Relaxed structures: Sc2CuSiN4

In Sc2CuSiN4, every Cu atom was replaced by Cr, Mn, Fe or Co. Each began in the structure of Sc2CuSiN4, and the atoms and the lattice relaxed within its symmetry.

Sc2CuSiN4 (P-6m2), unstable to distortion according to a learned potential, relaxed in PBE (Quantum ESPRESSO):
{"group": "P-6m2", "cell": {"a": 3.387, "c": 9.477}, "sites": [["Cu", "1f", "2/3", "1/3", 0.5], ["N", "1a", 0, 0, 0], ["N", "1d", "1/3", "2/3", 0.5], ["N", "2i", "2/3", "1/3", 0.1989], ["Sc", "2h", "1/3", "2/3", 0.2707], ["Si", "1e", "2/3", "1/3", 0]]}

Sc2MnSiN4 (P-6m2), spin-polarized, unstable to distortion according to a learned potential, relaxed in PBE (Quantum ESPRESSO):
{"group": "P-6m2", "cell": {"a": 3.549, "c": 8.649}, "sites": [["Mn", "1f", "2/3", "1/3", 0.5], ["N", "1a", 0, 0, 0], ["N", "1d", "1/3", "2/3", 0.5], ["N", "2i", "2/3", "1/3", 0.2154], ["Sc", "2h", "1/3", "2/3", 0.2513], ["Si", "1e", "2/3", "1/3", 0]]}

Sc2CoSiN4 (P-6m2), spin-polarized, relaxed in PBE (Quantum ESPRESSO):
{"group": "P-6m2", "cell": {"a": 3.269, "c": 10.049}, "sites": [["Co", "1f", "2/3", "1/3", 0.5], ["N", "1a", 0, 0, 0], ["N", "1d", "1/3", "2/3", 0.5], ["N", "2i", "2/3", "1/3", 0.1922], ["Sc", "2h", "1/3", "2/3", 0.272], ["Si", "1e", "2/3", "1/3", 0]]}
